Relaxed structures: In0.8125Ga0.1875As/In0.5625Al0.4375As on In0.875Al0.125As(001)

Each layer is strained to the substrate's lattice, and an alloy is one quasirandom cell.

A superlattice of the two layers (Al11As48Ga5In32), relaxed in r2SCAN:
96
Lattice="8.5334 0 0 0 8.5334 0 0 0 35.1426" pbc="T T T"
Ga 4.306 4.312 0.747
In 8.501 4.309 0.738
In 8.489 8.488 0.747
In 4.3 8.495 0.753
As 2.234 4.273 2.107
As 6.307 4.381 2.233
As 2.136 8.532 2.223
As 6.383 8.415 2.35
In 2.174 2.173 3.695
In 6.365 2.166 3.706
In 2.167 6.364 3.705
Ga 6.36 6.36 3.739
As 8.441 6.383 5.102
As 0.006 2.138 5.173
As 4.352 6.304 5.217
As 4.267 2.229 5.289
Ga 4.284 4.28 6.676
In 8.52 4.28 6.675
In 4.281 8.516 6.689
In 8.516 8.511 6.68
As 2.234 4.278 8.089
As 6.302 4.265 8.115
As 6.39 0.001 8.236
As 2.141 8.527 8.21
In 2.175 2.176 9.705
In 6.364 2.174 9.713
In 2.173 6.362 9.699
In 6.361 6.359 9.707
As 8.529 2.143 11.203
As 0.002 6.386 11.178
As 4.279 2.236 11.319
As 4.266 6.3 11.296
Ga 4.281 4.283 12.736
In 8.518 4.279 12.73
In 4.281 8.52 12.731
In 8.512 8.516 12.729
As 2.233 4.265 14.128
As 2.14 0.006 14.232
As 6.301 4.35 14.198
As 6.383 8.442 14.303
In 2.179 2.167 15.718
In 6.36 2.161 15.709
In 2.172 6.369 15.703
Ga 6.358 6.366 15.668
As 8.416 6.386 17.05
As -0.001 2.132 17.181
As 4.384 6.309 17.184
As 4.273 2.223 17.316
In 8.491 4.301 18.64
Al 4.308 4.302 18.654
In 4.308 8.494 18.697
In 8.487 8.487 18.657
As 2.227 4.387 20.009
As 6.304 4.269 20.137
As 2.121 8.424 20.168
As 6.408 0 20.294
In 2.145 2.189 21.507
Al 6.386 2.186 21.527
Al 2.146 6.35 21.501
Al 6.387 6.351 21.518
As 0 6.284 22.815
As 4.265 6.298 22.836
As 4.375 2.231 22.95
As 8.425 2.242 22.927
Al 4.297 4.3 24.307
Al 8.502 4.299 24.303
In 4.299 8.496 24.316
In 8.494 8.495 24.314
As 2.132 4.271 25.574
As 6.4 4.384 25.687
As 2.139 0.006 25.784
As 6.386 8.431 25.898
In 2.153 2.201 27.221
In 6.384 2.198 27.223
In 2.152 6.343 27.218
Al 6.386 6.348 27.219
As 8.425 6.382 28.607
As 0.002 2.141 28.724
As 4.38 6.275 28.681
As 4.268 2.251 28.797
Al 4.302 4.299 30.185
In 8.496 4.299 30.201
In 4.301 8.496 30.151
In 8.492 8.492 30.195
As 2.236 4.38 31.564
As 6.294 4.268 31.68
As 2.153 8.427 31.665
As 6.37 0.003 31.781
In 2.172 2.168 33.04
Al 6.363 2.167 33.047
Al 2.17 6.369 33.024
Al 6.365 6.372 33.034
As 0 6.39 34.274
As 8.422 2.137 34.399
As 4.269 6.31 34.395
As 4.382 2.23 34.519
